Relaxed point defects in AgSrYS3 (C2/m)

Each is one defect in a periodic cell, named by the atoms that it adds and removes. Nearby atoms may have rearranged, and its site needn't be the most stable one. Unless it was free, the lattice is the bulk crystal's, which may come from another functional.

One S vacancy (Ag8S23Sr8Y8, charge +2), loosely relaxed in r2SCAN:
47
Lattice="8.6657 -5.9568 -0.0279 6.7248 1.9856 8.1052 -1.9409 -7.9424 8.1331" pbc="T T T"
Sr 2.32 -2.073 0.58
Ag 8.074 -5.984 2.675
S 2.056 0.02 2.799
S 2.34 -3.996 2.895
Y 5.029 -3.979 3.391
S 7.626 -8.107 4.305
S 7.628 -3.844 4.339
Y 1.693 -5.952 4.724
Y 10.301 -3.947 4.736
Y 1.671 -2.012 4.744
S 4.391 -1.955 5.13
S 4.4 -5.979 5.196
Ag 7.603 -6.021 5.74
Ag 7.608 -10.337 5.83
Ag 7.597 -1.584 5.78
S 0.984 -7.951 6.576
S 10.185 -5.938 6.585
S 1.552 -3.968 6.632
S 10.198 -1.983 6.613
Sr 13.015 -6.061 7.491
Sr 4.559 -3.965 7.543
Sr 4.635 -7.95 7.583
S 6.743 -10.085 8.133
S 6.723 -5.957 8.103
S 6.709 -1.828 8.075
Sr 8.811 -3.965 8.622
Sr 8.892 -7.945 8.664
Sr 0.436 -5.855 8.716
S 3.249 -9.93 9.593
S 11.898 -7.944 9.572
S 3.267 -5.972 9.622
S 12.462 -3.963 9.632
Ag 5.848 -10.322 10.426
Ag 5.841 -1.578 10.378
Ag 5.848 -5.891 10.466
S 9.05 -5.929 11.008
S 9.055 -9.959 11.075
Y 11.776 -9.897 11.463
Y 3.149 -7.967 11.469
Y 11.754 -5.966 11.485
S 5.823 -8.066 11.868
S 5.822 -3.807 11.903
Y 8.426 -7.93 12.815
S 11.113 -7.917 13.317
S 11.394 -11.933 13.408
Ag 5.374 -5.927 13.535
Sr 11.129 -9.837 15.626

One S vacancy (Ag8S23Sr8Y8, charge -2), relaxed in r2SCAN:
47
Lattice="8.6657 -5.9568 -0.0279 6.7248 1.9856 8.1052 -1.9409 -7.9424 8.1331" pbc="T T T"
Sr 2.174 -1.999 0.528
Ag 8.004 -5.275 2.557
S 2.413 -3.982 2.932
S 2.276 -0.018 2.906
Y 5.193 -3.969 3.4
S 7.725 -7.716 3.97
Y 1.724 -5.944 4.734
Y 10.193 -3.97 4.673
Y 1.726 -1.995 4.743
S 4.445 -5.995 5.199
S 4.442 -1.966 5.196
Ag 7.395 -5.315 5.508
Ag 7.388 -2.657 5.512
Ag 7.591 -9.664 5.664
S 1.529 -7.929 6.623
S 10.191 -5.989 6.592
S 1.548 -3.976 6.626
S 10.19 -1.961 6.595
Sr 13.212 -5.945 7.543
Sr 4.663 -3.973 7.546
Sr 4.561 -7.948 7.59
S 6.733 -9.884 8.024
S 6.721 1.934 8.048
S 6.715 -6.003 8.181
S 6.726 -1.935 8.155
Sr 8.887 -7.937 8.616
Sr 8.859 -3.969 8.552
Sr 8.783 -11.914 8.656
S 3.258 -9.899 9.608
S 11.918 -7.958 9.579
S 3.233 -5.953 9.61
S 11.921 -3.995 9.584
Ag 5.855 -6.206 10.544
Ag 5.854 -1.863 10.515
Ag 6.048 -10.563 10.698
S 9.003 -9.893 11.002
S 9.028 -5.949 11.028
Y 11.752 -5.954 11.446
Y 11.722 -9.938 11.471
Y 3.055 -7.938 11.488
S 5.721 -8.167 12.231
S 5.753 -3.969 12.169
Y 8.419 -7.95 12.862
S 11.034 -11.906 13.269
S 11.142 -7.951 13.285
Ag 5.651 -6.073 13.818
Sr 11.312 -9.933 15.757

One S vacancy (Ag8S23Sr8Y8, charge -1, atomic moments summing to 0.6 μB), relaxed in r2SCAN:
47
Lattice="8.6657 -5.9568 -0.0279 6.7248 1.9856 8.1052 -1.9409 -7.9424 8.1331" pbc="T T T"
S 8.645 -5.975 0.022
Sr 2.156 -1.995 0.524
Ag 7.988 -5.301 2.641
S 2.338 -3.974 2.925
S 2.283 -0.005 2.918
Y 5.054 -3.974 3.35
S 7.715 -7.794 3.968
Y 1.705 -5.962 4.742
Y 10.337 -3.974 4.719
Y 1.701 -1.978 4.752
S 4.442 -5.971 5.185
S 4.438 -1.984 5.175
Ag 7.41 -5.359 5.439
Ag 7.405 -2.641 5.432
Ag 7.568 -9.714 5.73
S 1.522 -7.933 6.638
S 10.184 -5.972 6.595
S 1.527 -3.975 6.622
S 10.183 -1.973 6.589
Sr 13.231 -5.95 7.544
Sr 4.567 -7.953 7.576
Sr 4.609 -3.97 7.551
S 6.743 -1.966 8.048
S 6.714 -9.909 8.126
S 6.732 -5.977 8.081
Sr 8.88 -7.935 8.627
Sr 8.874 -3.972 8.579
Sr 0.174 -5.954 8.683
S 3.261 -9.912 9.614
S 11.919 -7.95 9.571
S 3.256 -5.955 9.606
S 11.933 -3.984 9.583
Ag 5.864 -1.911 10.439
Ag 5.875 -6.157 10.48
Ag 6.033 -10.526 10.764
S 9.005 -9.911 11.024
S 9.014 -5.954 11.021
Y 11.747 -5.95 11.446
Y 11.743 -9.928 11.46
Y 3.078 -7.945 11.481
S 5.73 -8.093 12.233
S 5.753 -3.968 12.169
Y 8.422 -7.944 12.865
S 11.11 -11.908 13.284
S 11.156 -7.949 13.283
Ag 5.635 -6.025 13.893
Sr 11.297 -9.925 15.732

One Ag vacancy (Ag7S24Sr8Y8, charge -1), loosely relaxed in r2SCAN:
47
Lattice="8.6657 -5.9568 -0.0279 6.7248 1.9856 8.1052 -1.9409 -7.9424 8.1331" pbc="T T T"
Sr 2.162 -1.999 0.56
Ag 7.756 -5.95 2.375
S 2.299 -3.971 2.933
S 2.289 -0.001 2.907
Y 5.039 -3.984 3.352
S 7.686 -7.909 4.075
S 7.682 -3.995 4.06
Y 1.731 -5.961 4.744
Y 10.336 -3.999 4.734
Y 1.677 -1.956 4.766
S 4.444 -5.951 5.171
S 4.424 -1.993 5.164
Ag 7.649 -9.898 5.748
Ag 7.625 -2.022 5.751
S 10.19 -5.953 6.615
S 1.541 -3.978 6.637
S 10.195 -1.977 6.607
S 1.532 -7.935 6.651
Sr 4.599 -7.923 7.53
Sr 13.183 -5.967 7.504
Sr 4.599 -3.989 7.538
S 6.723 -9.937 8.104
S 6.736 -5.962 8.071
S 15.375 -3.981 8.085
S 6.717 -1.981 8.108
Sr 8.873 -7.914 8.625
Sr 8.863 -4.004 8.631
Sr 0.219 -5.952 8.693
S 3.246 -9.921 9.584
S 11.917 -7.956 9.562
S 3.226 -5.966 9.584
S 11.92 -3.978 9.555
Ag 5.839 -5.971 10.398
Ag 5.807 -10.035 10.465
Ag 5.803 -1.829 10.466
S 9.013 -9.917 11.041
S 9.04 -5.958 11.032
Y 11.742 -9.939 11.443
Y 3.069 -7.944 11.479
Y 11.769 -5.955 11.466
S 5.766 -3.972 12.144
S 5.75 -7.938 12.171
Y 8.438 -7.926 12.853
S 11.147 -11.911 13.28
S 11.163 -7.96 13.283
Ag 5.7 -5.937 13.889
Sr 11.274 -9.927 15.654

One Sr vacancy (Ag8S24Sr7Y8, charge -2), loosely relaxed in r2SCAN:
47
Lattice="8.6657 -5.9568 -0.0279 6.7248 1.9856 8.1052 -1.9409 -7.9424 8.1331" pbc="T T T"
Sr 2.176 -1.979 0.542
Ag 7.664 -6.475 1.988
S 2.286 -3.973 2.959
S 2.333 0.003 2.959
Y 5.016 -3.972 3.375
S 7.754 -4.06 3.87
S 7.684 -7.96 4.045
Y 1.715 -5.945 4.778
Y 10.393 -3.99 4.761
Y 1.755 -1.961 4.771
S 4.444 -5.965 5.224
S 4.459 -2.014 5.178
Ag 7.411 -2.278 5.643
Ag 7.625 -9.97 5.741
Ag 7.611 -5.878 5.742
S 1.567 -7.93 6.649
S 10.1 -5.97 6.593
S 10.23 -1.996 6.624
S 1.54 -3.949 6.661
Sr 4.546 -7.94 7.585
Sr 4.576 -3.818 7.604
S 6.74 -9.917 8.1
S -1.747 -7.813 8.141
S 6.707 -5.952 8.13
S 6.915 -2.081 8.071
Sr 8.89 -7.928 8.667
Sr 0.306 -5.908 8.737
Sr 8.965 -4.012 8.678
S 3.261 -9.919 9.608
S 11.846 -7.99 9.637
S 3.273 -5.963 9.632
S 11.883 -3.952 9.636
Ag 5.665 -1.409 10.038
Ag 5.801 -9.896 10.45
Ag 5.82 -5.981 10.489
S 9.016 -9.91 11.067
S 9.01 -5.962 11.066
Y 11.722 -5.965 11.448
Y 11.763 -9.934 11.504
Y 3.098 -7.951 11.576
S 5.802 -3.913 12.102
S 5.786 -7.959 12.22
Y 8.455 -7.95 12.913
S 11.165 -11.896 13.283
S 11.167 -7.943 13.335
Ag 5.449 -5.799 13.803
Sr 11.3 -10.076 15.709

One Y vacancy (Ag8S24Sr8Y7, charge -3), loosely relaxed in r2SCAN:
47
Lattice="8.6657 -5.9568 -0.0279 6.7248 1.9856 8.1052 -1.9409 -7.9424 8.1331" pbc="T T T"
Sr 2.24 -1.954 0.555
Ag 8.285 -5.838 2.515
S 2.297 -3.963 2.924
S 2.24 0.018 2.922
Y 5.034 -3.857 3.345
S 7.716 -7.987 4.063
S 7.682 -3.858 4.155
Y 10.452 -3.966 4.703
Y 1.807 -1.942 4.736
Y 1.739 -5.95 4.766
S 4.454 -5.954 5.195
S 4.417 -2.066 5.286
Ag 7.578 -10.082 5.738
Ag 7.599 -5.963 5.713
Ag 7.222 -1.574 5.702
S 1.557 -7.915 6.644
S 10.198 -5.947 6.626
S 1.498 -3.948 6.622
S 10.175 -1.988 6.609
Sr 13.191 -5.945 7.494
Sr 4.583 -3.968 7.531
Sr 4.479 -7.942 7.679
S 6.765 -9.927 8.126
S 6.776 -5.948 8.121
S 6.78 -1.976 8.145
Sr 8.899 -7.942 8.684
Sr 0.292 -5.968 8.693
Sr 8.956 -3.957 8.659
S 3.235 -5.783 9.43
S 3.24 -10.065 9.47
S 11.926 -7.919 9.571
S 11.967 -3.975 9.59
Ag 5.633 -9.96 10.397
Ag 5.578 -6.044 10.407
Ag 5.768 -2.097 10.473
S 9.051 -9.914 11.02
S 9.069 -5.937 11.033
Y 11.758 -10.043 11.444
Y 11.784 -5.925 11.468
S 6.035 -7.976 11.982
S 5.796 -4.056 12.158
Y 8.52 -7.936 12.91
S 11.237 -7.926 13.281
S 11.154 -11.817 13.371
Ag 5.077 -6.568 13.761
Sr 11.258 -9.93 15.656
S 4.814 -5.952 16.192

One Y vacancy (Ag8S24Sr8Y7, charge -2, atomic moments summing to 0.8 μB), loosely relaxed in r2SCAN:
47
Lattice="8.6657 -5.9568 -0.0279 6.7248 1.9856 8.1052 -1.9409 -7.9424 8.1331" pbc="T T T"
Sr 2.265 -1.979 0.543
Ag 8.043 -5.748 2.332
S 2.303 -3.985 2.918
S 1.94 0.027 2.876
Y 5.024 -3.838 3.376
S 7.741 -8.005 4.073
S 7.682 -3.859 4.214
Y 10.461 -3.95 4.741
Y 1.76 -5.969 4.773
Y 1.783 -1.968 4.767
S 4.467 -5.958 5.203
S 4.4 -2.032 5.266
Ag 7.181 -1.517 5.641
Ag 7.575 -6.001 5.737
Ag 7.568 -9.962 5.766
S 1.547 -7.938 6.636
S 10.205 -5.947 6.646
S 1.508 -3.962 6.63
S 10.193 -1.995 6.626
Sr 13.199 -5.963 7.48
Sr 4.567 -3.976 7.53
Sr 4.479 -7.953 7.708
S 6.774 -5.967 8.145
S 6.785 -1.983 8.094
S 6.766 -9.952 8.156
Sr 8.932 -3.967 8.645
Sr 8.915 -7.953 8.704
Sr 0.313 -5.963 8.679
S 3.24 -10.073 9.491
S 3.239 -5.805 9.45
S 11.962 -7.928 9.587
S 12.184 -3.969 9.675
Ag 5.645 -10.03 10.429
Ag 5.608 -5.95 10.433
Ag 5.827 -2.087 10.47
S 9.053 -9.93 11.034
S 9.108 -5.926 11.024
Y 11.752 -10.047 11.443
Y 11.811 -5.965 11.516
S 6.038 -7.986 11.934
S 5.788 -4.049 12.217
Y 8.542 -7.943 12.906
S 11.245 -7.946 13.299
S 11.165 -11.87 13.351
Ag 5.127 -6.473 13.663
Sr 11.257 -9.923 15.629
S 4.843 -5.967 16.111

One interstitial S atom (Ag8S25Sr8Y8, charge -2), loosely relaxed in r2SCAN:
49
Lattice="8.6657 -5.9568 -0.0279 6.7248 1.9856 8.1052 -1.9409 -7.9424 8.1331" pbc="T T T"
Sr 2.233 -2.012 0.5
Ag 7.523 -6.063 2.191
S 2.27 -0.023 2.85
S 2.232 -3.928 2.887
Y 4.931 -4.012 3.317
S 7.758 -3.948 3.688
S 7.625 -7.761 4.087
Y 1.193 -5.961 4.571
Y 10.442 -3.981 4.634
Y 1.709 -1.969 4.731
S 4.229 -5.944 5.105
S 4.403 -2.03 5.149
Ag 7.401 -5.383 5.674
Ag 7.671 -2.496 5.745
Ag 7.679 -9.384 5.887
S 10.151 -5.935 6.549
S 1.528 -7.994 6.57
S 1.554 -3.96 6.59
S 10.246 -2.043 6.567
Sr 4.467 -7.961 7.442
Sr 13.122 -5.942 7.434
Sr 4.635 -4.005 7.663
S 6.738 -6.164 7.876
S 6.724 -1.828 7.912
S 6.714 -9.876 8.18
S 6.713 1.877 8.164
Sr 0.18 -5.974 8.535
Sr 8.993 -7.968 8.649
Sr 8.652 -4.009 8.717
S 3.26 -9.992 9.533
S 11.931 -7.892 9.542
S 11.768 -3.974 9.495
S 3.258 -6.046 9.559
Ag 5.873 -1.395 10.321
Ag 5.879 -9.422 10.351
S 6.121 -3.975 10.532
Ag 5.837 -6.474 10.572
S 9.189 -9.966 10.992
S 8.931 -6.031 10.994
Y 2.996 -8.008 11.415
Y 11.628 -5.931 11.43
Y 12.191 -9.938 11.502
S 5.646 -8.199 12.404
Y 8.472 -8.017 12.808
S 11.173 -11.98 13.201
S 11.142 -7.931 13.224
S 5.315 -3.898 13.627
Ag 5.738 -6.326 13.92
Sr 11.457 -9.948 15.506

One interstitial S atom (Ag8S25Sr8Y8, charge -1, atomic moments summing to 0.7 μB), relaxed in r2SCAN:
49
Lattice="8.6657 -5.9568 -0.0279 6.7248 1.9856 8.1052 -1.9409 -7.9424 8.1331" pbc="T T T"
S 8.638 -5.976 0.008
Sr 2.204 -2.002 0.516
Ag 7.645 -6.248 2.204
S 2.269 -3.923 2.899
S 2.271 -0.027 2.869
Y 4.98 -4.002 3.317
S 7.751 -3.988 3.716
S 7.609 -7.811 4.152
Y 1.421 -5.961 4.627
Y 10.404 -3.977 4.648
Y 1.697 -1.968 4.741
S 4.291 -5.947 5.115
S 4.404 -2.015 5.138
Ag 7.459 -5.395 5.726
Ag 7.608 -2.4 5.695
Ag 7.705 -9.524 5.88
S 1.551 -7.981 6.597
S 10.148 -5.926 6.565
S 1.576 -3.962 6.614
S 10.197 -2.024 6.563
Sr 4.495 -7.975 7.434
Sr 13.142 -5.944 7.429
Sr 4.583 -3.983 7.61
S 6.724 -6.087 7.943
S 6.719 -1.885 7.953
S 6.707 -9.935 8.136
Sr 8.951 -7.961 8.633
Sr 0.222 -5.966 8.612
Sr 8.743 -3.979 8.701
S 3.244 -9.967 9.544
S 11.897 -7.894 9.52
S 3.227 -6.022 9.538
S 11.822 -3.977 9.506
Ag 5.846 -9.535 10.348
Ag 5.883 -1.398 10.319
Ag 5.808 -6.48 10.362
S 6.065 -3.947 10.757
S 9.12 -9.941 10.988
S 8.959 -6.011 10.993
Y 11.97 -9.935 11.441
Y 3.008 -7.982 11.421
Y 11.648 -5.943 11.421
S 5.672 -8.061 12.307
Y 8.446 -7.991 12.817
S 11.134 -11.955 13.211
S 11.125 -7.944 13.218
S 5.388 -3.956 13.336
Ag 5.753 -6.313 14.017
Sr 11.337 -9.937 15.554

One interstitial Ag atom (Ag9S24Sr8Y8, charge +1), relaxed in r2SCAN:
49
Lattice="8.6657 -5.9568 -0.0279 6.7248 1.9856 8.1052 -1.9409 -7.9424 8.1331" pbc="T T T"
Sr 2.235 -1.983 0.539
Ag 7.937 -6.802 2.25
S 2.32 -3.949 2.907
S 2.293 0.022 2.929
Y 5.021 -3.975 3.354
S 7.658 -3.964 4.228
S 7.628 -8.096 4.288
Y 1.753 -5.946 4.717
Y 10.392 -3.966 4.765
Y 1.722 -1.978 4.759
S 4.433 -5.96 5.169
S 4.423 -1.995 5.178
Ag 7.729 -6.008 5.752
Ag 7.666 -1.938 5.767
Ag 7.587 -10.412 5.855
S 1.547 -7.931 6.626
S 10.249 -5.955 6.635
S 1.539 -3.97 6.621
S 10.21 -1.969 6.63
Sr 4.564 -7.928 7.503
Sr 13.214 -5.97 7.484
Sr 4.603 -3.962 7.542
S 6.754 -5.962 8.069
S 6.752 -1.96 8.101
S 6.74 -13.814 8.212
S 6.74 -10.013 8.192
Sr 8.942 -7.938 8.63
Sr 0.527 -5.944 8.653
Sr 8.91 -3.971 8.658
S 3.32 -9.907 9.623
S 11.926 -7.955 9.562
S 3.339 -5.965 9.616
S 11.985 -3.986 9.588
Ag 6.368 -11.94 10.024
Ag 5.969 -9.169 10.421
Ag 5.961 -6.224 10.401
Ag 5.838 -1.809 10.42
S 9.027 -9.936 11.039
S 9.029 -5.969 11.018
Y 11.724 -5.959 11.446
Y 11.774 -9.922 11.452
Y 3.064 -7.946 11.509
S 5.83 -4.002 11.971
S 5.694 -7.778 12.432
Y 8.445 -7.938 12.853
S 11.179 -11.899 13.294
S 11.178 -7.947 13.288
Ag 5.652 -5.491 14.017
Sr 11.153 -9.923 15.588

One interstitial Sr atom (Ag8S24Sr9Y8, charge +2), loosely relaxed in r2SCAN:
49
Lattice="8.6657 -5.9568 -0.0279 6.7248 1.9856 8.1052 -1.9409 -7.9424 8.1331" pbc="T T T"
Sr 2.229 -1.989 0.486
Ag 7.729 -5.865 2.328
S 2.063 -4.071 2.895
S 2.231 -0.001 2.864
Y 4.896 -3.986 3.283
S 7.563 -3.983 4.07
S 7.541 -7.862 4.198
Y 10.303 -3.974 4.647
Y 1.625 -1.981 4.691
Y 1.625 -5.964 4.907
S 4.345 -5.971 5.131
S 4.334 -1.997 5.071
Ag 7.68 -5.863 5.825
Ag 7.7 -2.094 5.818
Ag 7.625 -9.763 5.857
S 10.203 -5.98 6.567
S 10.216 -1.994 6.575
S 1.527 -7.949 6.719
S 1.509 -3.923 6.67
Sr 4.375 -3.958 7.269
Sr 13.162 -5.958 7.399
Sr 4.48 -7.926 7.481
S 6.699 -5.917 8.095
S 15.341 -4.028 8.117
S 6.66 -2.036 8.073
S 6.702 -9.806 8.177
Sr 9.167 -3.973 8.491
Sr 9.031 -7.944 8.621
Sr 8.799 -11.896 8.65
S 11.91 -4 9.542
S 3.198 -9.951 9.558
S 12.073 -8.024 9.644
S 3.432 -5.843 9.661
Sr 6.15 -3.995 10.111
Ag 6.17 -0.767 10.144
Ag 6.233 -7.216 10.155
Ag 5.712 -10.075 10.443
S 8.935 -9.896 11.011
S 8.832 -5.887 11.009
Y 2.998 -7.911 11.422
Y 11.629 -5.98 11.431
Y 11.575 -9.928 11.571
S 5.614 -8.035 12.338
S 5.523 -3.973 12.763
Y 8.35 -7.923 12.87
S 11.037 -11.953 13.274
S 11.033 -7.889 13.283
Ag 5.714 -6.14 13.982
Sr 11.342 -9.909 15.589

One interstitial Y atom (Ag8S24Sr8Y9, charge +3), relaxed in r2SCAN:
49
Lattice="8.6657 -5.9568 -0.0279 6.7248 1.9856 8.1052 -1.9409 -7.9424 8.1331" pbc="T T T"
Sr 2.243 -1.95 0.494
Ag 7.807 -6.026 2.3
S 2.121 -4.022 2.866
S 2.266 0.025 2.876
Y 4.946 -3.97 3.25
S 7.624 -3.991 3.936
S 7.561 -7.772 4.27
Y 10.309 -3.982 4.682
Y 1.65 -1.957 4.691
Y 1.662 -5.976 4.782
S 4.385 -5.988 5.098
S 4.372 -1.963 5.069
Ag 7.536 -9.867 5.718
Ag 7.606 -5.627 5.889
Ag 7.624 -2.336 5.866
S 10.164 -5.991 6.597
S 1.43 -3.953 6.592
S 10.157 -1.99 6.606
S 1.531 -7.909 6.678
Sr 4.242 -3.954 7.1
Sr 4.492 -7.914 7.519
Sr 13.178 -5.962 7.464
S 6.708 -9.821 8.096
S 6.691 1.944 8.093
S 6.655 -5.792 8.214
S 6.62 -2.145 8.173
Sr 8.798 -11.894 8.639
Sr 8.998 -7.982 8.609
Sr 9.179 -3.978 8.589
S 3.218 -9.904 9.56
S 11.943 -4.021 9.562
S 12.15 -8.128 9.675
S 3.492 -5.752 9.678
Y 5.718 -3.972 9.929
Ag 6.285 -7.042 10.332
Ag 6.264 -0.908 10.324
Ag 5.769 -9.898 10.416
S 8.889 -9.904 11.018
S 8.918 -5.957 10.991
Y 3.029 -7.896 11.44
Y 11.692 -5.996 11.439
Y 11.457 -9.938 11.653
S 5.625 -8.102 12.402
S 5.616 -4.026 12.47
Y 8.368 -7.931 12.899
S 11.06 -11.962 13.323
S 11.068 -7.893 13.328
Ag 5.723 -6.102 13.931
Sr 11.29 -9.913 15.666

S in place of one Ag atom (Ag7S25Sr8Y8, charge +1), loosely relaxed in r2SCAN:
48
Lattice="8.6657 -5.9568 -0.0279 6.7248 1.9856 8.1052 -1.9409 -7.9424 8.1331" pbc="T T T"
Sr 2.185 -1.97 0.521
Ag 7.766 -5.944 2.28
S 2.338 -4.003 2.894
S 2.294 0.013 2.914
Y 5.06 -3.964 3.341
S 7.722 -7.951 3.879
S 7.738 -3.936 3.86
Y 10.35 -3.88 4.605
Y 1.676 -2.078 4.615
Y 1.757 -5.953 4.758
S 4.516 -5.959 5.193
S 4.362 -1.944 5.206
Ag 7.636 -9.736 5.721
Ag 7.647 -2.276 5.775
S 7.626 -5.914 6.424
S 1.548 -7.939 6.622
S 9.747 -5.965 6.557
S 1.533 -3.954 6.627
S 10.209 -1.998 6.595
Sr 4.528 -7.979 7.515
Sr 4.503 -3.921 7.511
Sr 4.709 0.021 7.565
S 6.743 -9.908 8.056
S -1.895 -7.917 8.091
S 6.753 -2.022 8.083
S 6.739 -5.929 8.318
Sr 8.92 -8.029 8.714
Sr 0.235 -5.963 8.651
Sr 8.953 -3.885 8.724
S 11.887 -7.944 9.511
S 11.917 -3.979 9.52
S 3.234 -9.927 9.563
S 3.394 -5.959 9.597
Ag 5.791 -9.922 10.364
Ag 5.759 -1.916 10.38
Ag 5.718 -6.04 10.803
S 9.075 -9.912 10.985
S 9.003 -5.952 11.016
Y 11.774 -5.956 11.427
Y 11.78 -9.921 11.467
Y 3.059 -7.97 11.486
S 5.791 -3.877 12.18
S 5.739 -8.093 12.274
Y 8.447 -7.942 12.85
S 11.108 -11.954 13.287
S 11.17 -7.943 13.258
Ag 5.689 -5.951 13.822
Sr 11.292 -9.939 15.625

S in place of one Sr atom (Ag8S25Sr7Y8, charge -2), relaxed in r2SCAN:
48
Lattice="8.6657 -5.9568 -0.0279 6.7248 1.9856 8.1052 -1.9409 -7.9424 8.1331" pbc="T T T"
Sr 2.392 -1.757 0.584
S 2.202 -3.93 2.903
S 2.309 0.088 2.954
Y 5.033 -3.95 3.376
S 7.709 -4.039 3.942
S 7.66 -7.852 3.989
Y 1.642 -1.879 4.741
Y 1.701 -5.92 4.812
Y 10.358 -3.913 4.776
S 4.399 -1.978 5.132
S 4.398 -5.891 5.216
Ag 6.969 -1.926 5.193
Ag 7.543 -9.758 5.679
Ag 7.656 -5.966 5.715
S 10.12 -5.92 6.608
S 1.478 -3.869 6.632
S 10.354 -1.943 6.633
S 1.648 -7.842 6.689
Sr 4.566 -7.847 7.58
Sr 4.345 -3.816 7.585
S 7.467 -1.791 7.586
S 6.732 -9.813 8.092
S -1.707 -7.76 8.129
S 6.686 -5.751 8.087
Sr 8.963 -11.751 8.695
Sr 8.822 -7.826 8.7
Sr 9.072 -3.968 8.658
S 5.713 -1.539 8.672
Ag 14.106 -5.102 9.477
S 3.292 -9.869 9.622
S 3.248 -5.892 9.626
S 11.897 -3.901 9.629
S 11.61 -7.967 9.706
Ag 5.867 -10.012 10.438
Ag 5.889 -5.488 10.433
Ag 6.274 -2.554 10.799
S 8.951 -9.855 11.099
S 8.968 -5.882 11.08
Y 11.698 -5.944 11.442
Y 11.707 -9.87 11.528
Y 3.055 -7.872 11.53
S 5.832 -7.773 11.936
S 5.662 -4.122 12.575
Y 8.429 -7.878 12.952
S 11.145 -11.875 13.279
S 11.15 -7.882 13.354
Ag 5.016 -6.725 14.021
Sr 11.345 -10.016 15.694

S in place of one Y atom (Ag8S25Sr8Y7, charge +1), loosely relaxed in r2SCAN:
48
Lattice="8.6657 -5.9568 -0.0279 6.7248 1.9856 8.1052 -1.9409 -7.9424 8.1331" pbc="T T T"
Sr 2.232 -2.029 0.509
Ag 7.963 -5.9 2.306
S 2.272 -3.981 2.936
S 2.304 0.034 2.875
Y 4.977 -3.876 3.326
S 7.777 -7.958 3.961
S 7.659 -3.992 4.062
Y 10.214 -3.944 4.721
Y 1.742 -5.985 4.757
Y 1.746 -2.052 4.843
S 4.459 -5.97 5.17
S 4.384 -1.988 5.185
Ag 7.5 -1.725 5.685
Ag 7.597 -9.787 5.786
Ag 7.596 -6.061 5.764
S 10.177 -5.946 6.607
S 10.277 -2.047 6.589
S 1.555 -7.947 6.652
S 1.566 -4.022 6.7
Sr 4.665 -3.913 7.409
Sr 4.582 -0.069 7.528
Sr 4.535 -7.999 7.578
S 6.716 -9.932 8.132
S 6.654 -5.971 8.133
S 6.798 -2.004 8.073
Sr 0.144 -5.945 8.597
Sr 8.863 -7.963 8.698
Sr 8.923 -3.998 8.66
S 3.215 -9.959 9.542
S 11.957 -8.004 9.546
S 12.035 -3.988 9.596
S 3.138 -6.225 9.856
Ag 5.845 -2.109 10.429
Ag 5.673 -9.9 10.466
Ag 5.987 -5.751 10.499
S 9.065 -9.978 11.028
S 9.071 -5.959 11.017
S 2.625 -7.525 11.394
Y 11.771 -9.839 11.462
Y 11.792 -5.937 11.458
S 5.894 -7.915 12.059
S 5.723 -3.97 12.289
Y 8.453 -7.958 12.837
S 11.166 -12.179 13.022
S 11.206 -7.977 13.288
Ag 5.751 -6.174 13.875
Sr 11.212 -9.873 15.748
S 4.755 -5.963 16.176

S in place of one Y atom (Ag8S25Sr8Y7, charge +3), loosely relaxed in r2SCAN:
48
Lattice="8.6657 -5.9568 -0.0279 6.7248 1.9856 8.1052 -1.9409 -7.9424 8.1331" pbc="T T T"
Ag 7.93 -6.331 2.258
S 2.431 -0.018 2.832
S 2.252 -3.945 2.877
Y 4.954 -3.961 3.438
S 7.801 -3.932 3.733
S 7.688 -7.849 4.185
Y 1.762 -5.982 4.742
Y 10.47 -3.883 4.802
Y 1.739 -2.058 4.805
S 4.482 -5.958 5.177
S 4.376 -2.089 5.235
Ag 7.269 -2.395 5.606
Ag 7.337 -10.388 5.735
Ag 7.467 -5.495 5.758
S 10.106 -5.93 6.554
S 1.367 -4.029 6.623
S 1.583 -7.909 6.652
S 10.249 -1.962 6.677
Sr 13.179 -5.965 7.371
Sr 4.586 -7.923 7.475
Sr 4.529 -3.932 7.536
S 6.727 -1.991 8.012
S 6.621 -9.948 8.215
S 6.648 -5.929 8.194
Sr 8.852 -0.018 8.488
Sr 8.933 -7.93 8.61
Sr 0.157 -5.942 8.636
Sr 8.928 -3.966 8.691
S 12.006 -8.012 9.586
S 11.983 -3.933 9.602
S 3.15 -9.577 9.773
S 3.115 -6.319 9.766
Ag 6.008 -1.588 10.417
Ag 6.258 -9.431 10.637
Ag 6.23 -6.493 10.613
S 9.041 -9.902 11.006
S 2.674 -7.947 10.97
S 9.061 -5.99 11.031
Y 11.771 -5.961 11.41
Y 11.737 -9.953 11.544
S 5.836 -4.076 11.884
S 5.827 -7.965 12.575
Y 8.549 -7.931 12.924
S 11.176 -11.862 13.314
S 11.348 -7.949 13.315
Ag 5.399 -5.628 13.778
Sr 11.216 -9.992 15.642
S 4.789 -5.958 16.204

S in place of one Y atom (Ag8S25Sr8Y7, charge -1), loosely relaxed in r2SCAN:
48
Lattice="8.6657 -5.9568 -0.0279 6.7248 1.9856 8.1052 -1.9409 -7.9424 8.1331" pbc="T T T"
Sr 2.252 -2.054 0.511
Ag 7.829 -5.76 2.263
S 2.534 0.124 2.76
S 2.308 -4.021 2.955
Y 5.056 -4.005 3.366
S 7.881 -7.937 3.876
S 7.753 -4.024 4.1
Y 1.777 -5.994 4.798
Y 10.422 -3.898 4.783
Y 1.867 -2.038 4.813
S 4.481 -6.035 5.244
S 4.482 -2.102 5.238
Ag 7.094 -1.474 5.568
Ag 7.56 -9.524 5.814
Ag 7.578 -6.066 5.79
S 10.183 -5.992 6.61
S 10.178 -1.996 6.622
S 1.569 -7.937 6.684
S 1.56 -3.971 6.656
Sr 13.19 -6.014 7.509
Sr 4.635 -3.982 7.497
Sr 4.425 -8.035 7.754
S 6.721 -9.912 8.133
S 6.796 -2.037 8.06
S 6.782 1.885 8.094
S 6.67 -6.021 8.193
Sr 0.115 -5.941 8.531
Sr 8.951 -4.001 8.642
Sr 8.907 -7.978 8.745
S 3.258 -10.366 9.433
S 11.972 -8.034 9.642
S 3.009 -5.792 9.587
S 11.963 -4.112 9.606
Ag 5.897 -2.266 10.435
Ag 5.557 -9.952 10.475
S 2.691 -7.575 10.564
Ag 6.296 -5.548 10.611
S 9.059 -9.916 11.084
S 9.103 -5.953 11.056
Y 11.847 -5.988 11.518
Y 11.757 -9.926 11.655
S 5.986 -7.898 11.889
S 5.752 -3.931 12.446
Y 8.446 -7.945 12.92
S 11.124 -11.853 13.434
S 11.193 -7.914 13.361
Ag 5.043 -6.454 13.687
Sr 11.305 -10.006 15.655
